Relaxed structures: Fm-3m CsH(100) on R-3c Al2O3(01-12)

5 cells of CsH(100) on 4 of Al2O3(01-12), with [031] along [2-1-10]; the film is strained by +2.5% and −4.9% in the plane and +0.2% along its normal. The learned potential PET-MAD placed the film on the substrate, for up to three pairs of terminations. DFT then relaxed up to 6 Å on each side of the interface, with the rest of the substrate held and the rest of the film rigid, and the same atoms of each slab alone.

The interface (80 Al, 30 Cs, 30 H and 120 O atoms), relaxed in r2SCAN+rVV10:
260
Lattice="9.4981 0 0 0 10.229 0 0 0 48" pbc="T T F"
O 3.141 1.017 6.641
O 7.89 1.017 6.641
O 3.984 3.575 6.643
O 8.733 3.575 6.643
O 3.141 6.132 6.641
O 7.89 6.132 6.641
O 3.984 8.689 6.643
O 8.733 8.689 6.643
Al 4.614 0.123 7.05
Al 9.363 0.123 7.05
Al 2.51 2.68 7.05
Al 7.259 2.68 7.05
Al 4.614 5.237 7.05
Al 9.363 5.237 7.05
Al 2.51 7.795 7.05
Al 7.259 7.795 7.05
O 0.93 1.597 7.556
O 5.679 1.597 7.556
O 1.445 4.154 7.556
O 6.194 4.154 7.556
O 0.93 6.712 7.556
O 5.679 6.712 7.556
O 1.445 9.268 7.556
O 6.194 9.268 7.556
Al 2.357 0.474 8.331
Al 7.106 0.474 8.331
Al 0.018 3.032 8.332
Al 4.768 3.032 8.332
Al 2.357 5.589 8.331
Al 7.106 5.589 8.331
Al 0.018 8.146 8.332
Al 4.768 8.146 8.332
O 3.11 2.291 8.781
O 7.859 2.291 8.781
O 4.014 4.849 8.781
O 8.763 4.849 8.781
O 3.11 7.406 8.781
O 7.859 7.406 8.781
O 4.014 9.964 8.781
O 8.763 9.964 8.781
O 1.638 0.562 10.057
O 6.387 0.562 10.057
O 0.736 3.118 10.058
O 5.485 3.118 10.058
O 1.638 5.676 10.057
O 6.387 5.676 10.057
O 0.736 8.232 10.058
O 5.485 8.232 10.058
Al 2.376 2.348 10.443
Al 7.125 2.348 10.443
Al 4.748 4.905 10.444
Al 9.497 4.905 10.444
Al 2.376 7.463 10.443
Al 7.125 7.463 10.443
Al 4.748 10.02 10.444
Al 9.497 10.02 10.444
O 3.829 1.233 11.151
O 8.578 1.233 11.151
O 3.295 3.791 11.151
O 8.044 3.791 11.151
O 3.829 6.348 11.151
O 8.578 6.348 11.151
O 3.295 8.905 11.151
O 8.044 8.905 11.151
Al 2.375 0.119 11.859
Al 7.124 0.119 11.859
Al 0 2.676 11.859
Al 4.749 2.676 11.859
Al 2.375 5.233 11.859
Al 7.124 5.233 11.859
Al 0 7.79 11.859
Al 4.749 7.79 11.859
O 1.647 1.909 12.214
O 6.396 1.909 12.214
O 0.727 4.466 12.214
O 5.476 4.466 12.214
O 1.647 7.023 12.214
O 6.396 7.023 12.214
O 0.727 9.58 12.214
O 5.476 9.58 12.214
O 3.102 0.206 13.56
O 7.851 0.206 13.56
O 4.022 2.763 13.56
O 8.771 2.763 13.56
O 3.102 5.32 13.56
O 7.851 5.32 13.56
O 4.022 7.878 13.56
O 8.771 7.878 13.56
Al 2.375 1.996 13.915
Al 7.124 1.996 13.915
Al 0 4.553 13.915
Al 4.749 4.553 13.915
Al 2.375 7.11 13.915
Al 7.124 7.11 13.915
Al 0 9.668 13.915
Al 4.749 9.668 13.915
O 0.92 0.881 14.623
O 5.669 0.881 14.623
O 1.454 3.438 14.623
O 6.203 3.438 14.623
O 0.92 5.995 14.623
O 5.669 5.995 14.623
O 1.454 8.553 14.623
O 6.203 8.553 14.623
Al 0 2.323 15.331
Al 4.749 2.323 15.331
Al 2.375 4.881 15.331
Al 7.124 4.881 15.331
Al 0 7.438 15.331
Al 4.749 7.438 15.331
Al 2.375 9.995 15.331
Al 7.124 9.995 15.331
O 3.102 1.556 15.686
O 7.851 1.556 15.686
O 4.022 4.114 15.686
O 8.771 4.114 15.686
O 3.102 6.671 15.686
O 7.851 6.671 15.686
O 4.022 9.228 15.686
O 8.771 9.228 15.686
O 0.727 2.411 17.032
O 5.476 2.411 17.032
O 1.647 4.968 17.032
O 6.396 4.968 17.032
O 0.727 7.525 17.032
O 5.476 7.525 17.032
O 1.647 10.082 17.032
O 6.396 10.082 17.032
Al 2.375 1.643 17.387
Al 7.124 1.643 17.387
Al 0 4.201 17.387
Al 4.749 4.201 17.387
Al 2.375 6.758 17.387
Al 7.124 6.758 17.387
Al 0 9.315 17.387
Al 4.749 9.315 17.387
O 3.829 0.526 18.084
O 8.578 0.527 18.079
O 3.293 3.086 18.081
O 8.042 3.085 18.081
O 3.828 5.642 18.084
O 8.576 5.643 18.087
O 3.295 8.201 18.084
O 8.045 8.196 18.088
Al 0.01 1.967 18.785
Al 4.743 1.971 18.783
Al 2.376 4.527 18.81
Al 7.121 4.522 18.787
Al 0.004 7.084 18.802
Al 4.743 7.086 18.787
Al 2.379 9.64 18.817
Al 7.124 9.634 18.785
O 1.635 1.19 19.193
O 6.389 1.197 19.173
O 0.733 3.756 19.181
O 5.476 3.76 19.189
O 1.631 6.308 19.193
O 6.389 6.314 19.178
O 0.739 8.864 19.192
O 5.479 8.872 19.192
O 4.003 2.022 20.441
O 8.754 2.037 20.443
O 3.994 7.141 20.446
O 7.898 9.703 20.444
O 3.068 4.591 20.49
O 7.881 4.595 20.458
O 8.767 7.145 20.487
O 3.08 9.702 20.503
Al 2.363 1.221 20.939
Al 7.119 1.292 20.865
Al 0.066 3.861 20.907
Al 4.685 3.858 20.897
Al 2.338 6.34 20.937
Al 7.126 6.395 20.877
Al 0.083 8.952 20.926
Al 4.697 8.966 20.903
O 5.699 0.151 21.634
O 6.207 2.704 21.636
O 5.689 5.27 21.637
O 6.217 7.816 21.646
O 0.922 0.173 21.721
O 1.431 2.694 21.669
O 0.91 5.288 21.72
O 1.431 7.809 21.714
Al 4.659 1.638 22.106
Al 9.377 1.648 22.125
Al 7.224 4.18 22.131
Al 4.638 6.738 22.101
Al 7.241 9.319 22.1
Al 9.368 6.76 22.225
Al 2.448 4.148 22.502
Al 2.491 9.286 22.54
O 7.898 0.749 22.602
O 3.211 0.776 22.634
O 4.043 3.292 22.595
O 8.702 3.294 22.613
O 7.874 5.843 22.648
O 3.189 5.87 22.618
O 4.068 8.391 22.624
O 8.68 8.424 22.654
H 1.876 3.99 24.081
H 1.962 9.125 24.089
Cs 6.572 7.401 25.012
Cs 9.177 10.005 25.229
Cs 2.78 6.628 25.334
Cs 4.019 2.156 25.431
Cs 8.71 4.149 25.414
H 5.678 4.701 25.614
H 9.389 6.987 25.594
H 6.084 0.006 26.022
H 0.876 0.102 28.326
Cs 3.862 9.239 28.392
Cs 7.339 0.933 28.607
H 8.48 3.979 28.622
Cs 5.621 5.01 28.629
H 2.757 6.113 28.583
Cs 9.411 7.173 28.628
H 4.521 2.014 28.728
H 6.553 8.001 28.725
Cs 1.789 3.108 28.813
H 7.496 0.991 31.768
Cs 4.647 2.014 31.768
H 1.798 3.037 31.768
Cs 8.446 4.06 31.768
H 5.597 5.082 31.768
Cs 2.747 6.105 31.768
H 9.396 7.128 31.768
Cs 6.547 8.151 31.768
H 3.697 9.174 31.768
Cs 0.848 10.197 31.768
Cs 7.496 0.991 34.932
H 4.647 2.014 34.932
Cs 1.798 3.037 34.932
H 8.446 4.06 34.932
Cs 5.597 5.082 34.932
H 2.747 6.105 34.932
Cs 9.396 7.128 34.932
H 6.547 8.151 34.932
Cs 3.697 9.174 34.932
H 0.848 10.197 34.932
H 7.489 0.986 38.117
Cs 4.659 2.023 38.104
H 1.791 3.032 38.117
Cs 8.458 4.069 38.104
H 5.59 5.078 38.117
Cs 2.76 6.115 38.104
H 9.389 7.124 38.117
Cs 6.559 8.16 38.104
H 3.69 9.169 38.117
Cs 0.86 10.206 38.104
H 4.643 2.006 41.198
H 8.442 4.051 41.198
H 2.743 6.097 41.198
H 6.542 8.143 41.198
H 0.843 10.189 41.198
Cs 7.497 0.989 41.264
Cs 1.798 3.035 41.264
Cs 5.597 5.08 41.264
Cs 9.396 7.126 41.264
Cs 3.698 9.172 41.264

The strained slab of Fm-3m CsH(100) alone (30 Cs and 30 H atoms), relaxed in r2SCAN+rVV10:
60
Lattice="9.4981 0 0 0 10.229 0 0 0 30.24" pbc="T T F"
Cs 4.657 2.029 7.181
Cs 8.455 4.07 7.224
Cs 2.758 6.117 7.181
Cs 6.558 8.171 7.186
Cs 0.852 10.21 7.207
H 7.487 0.99 7.317
H 1.794 3.034 7.304
H 5.598 5.086 7.31
H 9.401 7.125 7.316
H 3.695 9.184 7.3
H 4.658 2.041 10.331
H 2.754 6.125 10.334
H 6.553 8.179 10.337
Cs 7.517 1.028 10.398
Cs 1.83 3.076 10.389
H 8.454 4.09 10.357
Cs 5.62 5.136 10.39
Cs 9.412 7.144 10.397
Cs 3.719 9.219 10.38
H 0.855 10.22 10.351
H 7.513 1.004 13.562
Cs 4.664 2.027 13.562
H 1.815 3.05 13.562
Cs 8.463 4.073 13.562
H 5.614 5.096 13.562
Cs 2.764 6.119 13.562
H 9.413 7.141 13.562
Cs 6.564 8.164 13.562
H 3.714 9.187 13.562
Cs 0.865 10.21 13.562
Cs 7.513 1.004 16.727
H 4.664 2.027 16.727
Cs 1.815 3.05 16.727
H 8.463 4.073 16.727
Cs 5.614 5.096 16.727
H 2.764 6.119 16.727
Cs 9.413 7.141 16.727
H 6.564 8.164 16.727
Cs 3.714 9.187 16.727
H 0.865 10.21 16.727
H 7.506 1 19.912
Cs 4.676 2.036 19.899
H 1.808 3.045 19.912
Cs 8.475 4.082 19.899
H 5.607 5.091 19.912
Cs 2.777 6.128 19.899
H 9.406 7.137 19.912
Cs 6.576 8.174 19.899
H 3.707 9.183 19.912
Cs 0.877 10.219 19.899
H 4.66 2.019 22.993
H 8.459 4.065 22.993
H 2.76 6.111 22.993
H 6.559 8.156 22.993
H 0.86 10.202 22.993
Cs 7.514 1.002 23.059
Cs 1.815 3.048 23.059
Cs 5.614 5.093 23.059
Cs 9.414 7.139 23.059
Cs 3.715 9.185 23.059
